Relaxed structures: F-43m GaP(100) on Pnma BaCO3(101)

4 cells of GaP(100) on 1 of BaCO3(101), with [010] along [010]; the film is strained by +0.3% and −2.1% in the plane and +0.9% along its normal. The learned potential PET-MAD placed the film on the substrate, for up to three pairs of terminations. DFT then relaxed up to 6 Å on each side of the interface, with the rest of the substrate held and the rest of the film rigid, and the same atoms of each slab alone.

The strained slab of F-43m GaP(100) alone (28 Ga and 28 P atoms), relaxed in r2SCAN+rVV10:
56
Lattice="5.3228 0 0 0 10.9029 0 0 0 30.24" pbc="T T F"
Ga 2.119 3.792 6.594
Ga 2.12 9.243 6.594
P 0.595 2.245 6.797
P 3.643 5.339 6.796
P 0.596 7.697 6.797
P 3.644 10.79 6.797
Ga 2.119 1.066 8.25
Ga 4.78 3.792 8.262
Ga 2.119 6.517 8.25
Ga 4.78 9.242 8.262
P 3.447 2.427 9.644
P 0.791 5.155 9.645
P 3.446 7.879 9.644
P 0.791 10.607 9.644
Ga 4.779 1.064 11.011
Ga 2.118 3.79 11.013
Ga 4.779 6.516 11.011
Ga 2.117 9.242 11.013
P 0.787 2.427 12.382
P 3.448 5.153 12.382
P 0.787 7.878 12.382
P 3.448 10.604 12.382
Ga 2.117 1.064 13.752
Ga 4.779 3.79 13.752
Ga 2.117 6.516 13.752
Ga 4.779 9.241 13.752
P 3.448 2.427 15.122
P 0.787 5.153 15.122
P 3.448 7.878 15.122
P 0.787 10.604 15.122
Ga 4.779 1.064 16.493
Ga 2.117 3.79 16.493
Ga 4.779 6.516 16.493
Ga 2.117 9.241 16.493
P 0.787 2.427 17.863
P 3.448 5.153 17.863
P 0.787 7.878 17.863
P 3.448 10.604 17.863
Ga 2.121 1.066 19.227
Ga 4.782 3.793 19.236
Ga 2.121 6.518 19.227
Ga 4.782 9.244 19.236
P 3.443 2.428 20.592
P 0.795 5.159 20.593
P 3.443 7.879 20.592
P 0.795 10.61 20.593
Ga 4.779 1.068 21.983
Ga 2.119 3.791 21.993
Ga 4.779 6.519 21.983
Ga 2.119 9.242 21.993
P 0.593 2.617 23.444
P 3.638 4.974 23.443
P 0.593 8.069 23.444
P 3.638 10.425 23.443
Ga 2.11 1.066 23.584
Ga 2.11 6.517 23.584

The interface (16 Ba, 16 C, 28 Ga, 48 O and 28 P atoms), relaxed in r2SCAN+rVV10:
136
Lattice="5.3228 0 0 0 10.9029 0 0 0 53.76" pbc="T T F"
O 2.86 10.708 6.564
O 5.108 10.702 6.574
C 3.984 0.339 6.863
Ba 1.323 2.091 6.929
O 0.213 4.519 7.38
O 2.439 4.506 7.394
O 3.985 1.497 7.475
C 1.327 5.086 7.654
Ba 1.328 8.829 7.669
O 1.331 6.248 8.252
O 3.989 8.286 8.517
Ba 3.989 5.659 9.278
C 3.989 9.294 9.313
O 1.33 2.111 9.548
O 2.875 9.822 9.692
O 5.105 9.817 9.697
C 1.33 3.216 10.225
Ba 3.992 1.452 10.257
O 2.446 3.745 10.582
O 0.215 3.75 10.576
O 2.871 7.011 11.596
O 5.113 7.011 11.596
Ba 1.331 9.323 11.919
C 3.992 7.542 11.969
O 0.21 0.952 12.46
O 2.452 0.952 12.46
O 3.992 8.628 12.672
C 1.331 1.482 12.834
Ba 1.331 5.095 12.78
O 1.331 2.512 13.618
O 3.992 4.622 13.688
Ba 3.992 2.038 14.526
C 3.992 5.652 14.473
O 1.331 9.408 14.634
O 2.871 6.181 14.846
O 5.113 6.181 14.846
C 1.331 10.495 15.338
Ba 3.992 8.714 15.387
O 0.21 0.122 15.71
O 2.452 0.122 15.71
O 2.871 3.404 16.726
O 5.113 3.404 16.726
Ba 1.331 5.716 17.049
C 3.992 3.935 17.099
O 0.21 8.248 17.59
O 2.452 8.248 17.59
O 3.992 5.021 17.802
Ba 1.331 1.488 17.91
C 1.331 8.778 17.964
O 1.331 9.807 18.748
O 3.992 1.014 18.818
C 3.992 2.044 19.602
Ba 3.992 9.334 19.657
O 1.331 5.801 19.764
O 2.871 2.574 19.976
O 5.113 2.574 19.976
Ba 3.992 5.106 20.517
C 1.331 6.887 20.468
O 0.213 7.41 20.836
O 2.45 7.41 20.834
O 2.879 10.748 21.832
O 5.109 10.764 21.812
C 3.995 0.365 22.221
Ba 1.331 2.099 22.221
O 0.22 4.664 22.782
O 2.457 4.669 22.791
O 3.992 1.416 22.974
Ba 1.34 8.785 23.033
C 1.335 5.164 23.189
O 4.021 8.201 23.93
O 1.33 6.137 24.04
C 4.003 9.36 24.541
Ba 3.995 5.756 24.786
O 5.102 9.965 24.782
O 2.883 9.888 24.857
O 1.38 2.429 24.991
Ba 3.973 1.238 25.775
C 1.155 3.366 25.805
O 0.035 3.803 26.143
O 2.287 3.931 26.316
P 1.45 0.008 27.607
P 2.701 4.842 27.762
Ga 0.268 1.274 29.19
Ga 3.639 3.106 29.172
Ga 1.017 5.808 29.211
Ga 2.599 9.796 29.179
P 1.865 7.762 30.276
P 4.561 4.959 30.435
P 4.412 10.541 30.476
P 1.86 2.335 30.571
Ga 0.453 9.083 31.748
Ga 3.228 6.449 31.757
Ga 3.118 0.929 31.933
Ga 0.586 3.697 31.929
P 4.506 2.322 33.232
P 1.899 5.109 33.213
P 4.506 7.766 33.196
P 1.782 10.431 33.213
Ga 0.511 0.955 34.583
Ga 3.173 3.681 34.583
Ga 0.511 6.407 34.583
Ga 3.173 9.132 34.583
P 1.842 2.318 35.953
P 4.503 5.044 35.953
P 1.842 7.769 35.953
P 4.503 10.495 35.953
Ga 3.173 0.955 37.324
Ga 0.511 3.681 37.324
Ga 3.173 6.407 37.324
Ga 0.511 9.132 37.324
P 4.503 2.318 38.694
P 1.842 5.044 38.694
P 4.503 7.769 38.694
P 1.842 10.495 38.694
Ga 0.511 0.955 40.064
Ga 3.173 3.681 40.064
Ga 0.511 6.407 40.064
Ga 3.173 9.132 40.064
P 1.84 2.321 41.441
P 4.502 5.043 41.412
P 1.84 7.772 41.441
P 4.502 10.495 41.412
Ga 3.188 0.936 42.791
Ga 0.496 3.705 42.799
Ga 3.188 6.387 42.791
Ga 0.496 9.157 42.799
P 4.504 2.314 44.172
P 1.844 5.048 44.195
P 4.504 7.765 44.172
P 1.844 10.499 44.195
Ga 0.832 1.28 45.488
Ga 2.859 3.357 45.479
Ga 0.832 6.732 45.488
Ga 2.859 8.809 45.479
P 1.807 2.365 47.18
P 1.807 7.817 47.18

The strained slab of F-43m GaP(100) alone (28 Ga and 28 P atoms), relaxed in r2SCAN+rVV10:
56
Lattice="5.3228 0 0 0 10.9029 0 0 0 33.6" pbc="T T F"
P 1.978 0.448 7.048
P 3.266 4.73 7.859
Ga 3.344 2.265 8.083
Ga 0.274 1.232 8.543
Ga 2.759 9.841 8.574
Ga 1.332 5.773 8.809
P 4.549 5.076 9.654
P 1.91 7.876 9.675
P 4.529 10.489 9.893
P 1.839 2.236 9.979
Ga 3.27 6.511 11.118
Ga 0.489 3.63 11.207
Ga 0.503 9.065 11.185
Ga 3.142 0.881 11.302
P 1.856 5.097 12.489
P 4.493 2.294 12.602
P 4.526 7.757 12.598
P 1.81 10.418 12.612
Ga 0.511 0.938 13.946
Ga 3.172 3.663 13.946
Ga 0.511 6.389 13.946
Ga 3.172 9.115 13.946
P 1.842 2.3 15.316
P 4.503 5.026 15.316
P 1.842 7.752 15.316
P 4.503 10.477 15.316
Ga 3.172 0.938 16.687
Ga 0.511 3.663 16.687
Ga 3.172 6.389 16.687
Ga 0.511 9.115 16.687
P 4.503 2.3 18.057
P 1.842 5.026 18.057
P 4.503 7.752 18.057
P 1.842 10.477 18.057
Ga 0.511 0.938 19.427
Ga 3.172 3.663 19.427
Ga 0.511 6.389 19.427
Ga 3.172 9.115 19.427
P 1.84 2.303 20.805
P 4.502 5.026 20.775
P 1.84 7.754 20.805
P 4.502 10.477 20.775
Ga 3.188 0.918 22.154
Ga 0.495 3.688 22.162
Ga 3.188 6.369 22.154
Ga 0.495 9.139 22.162
P 4.503 2.296 23.535
P 4.503 7.747 23.535
P 1.843 5.03 23.558
P 1.843 10.482 23.558
Ga 2.858 3.34 24.842
Ga 2.858 8.791 24.842
Ga 0.832 1.262 24.851
Ga 0.832 6.714 24.851
P 1.806 2.348 26.543
P 1.806 7.799 26.543
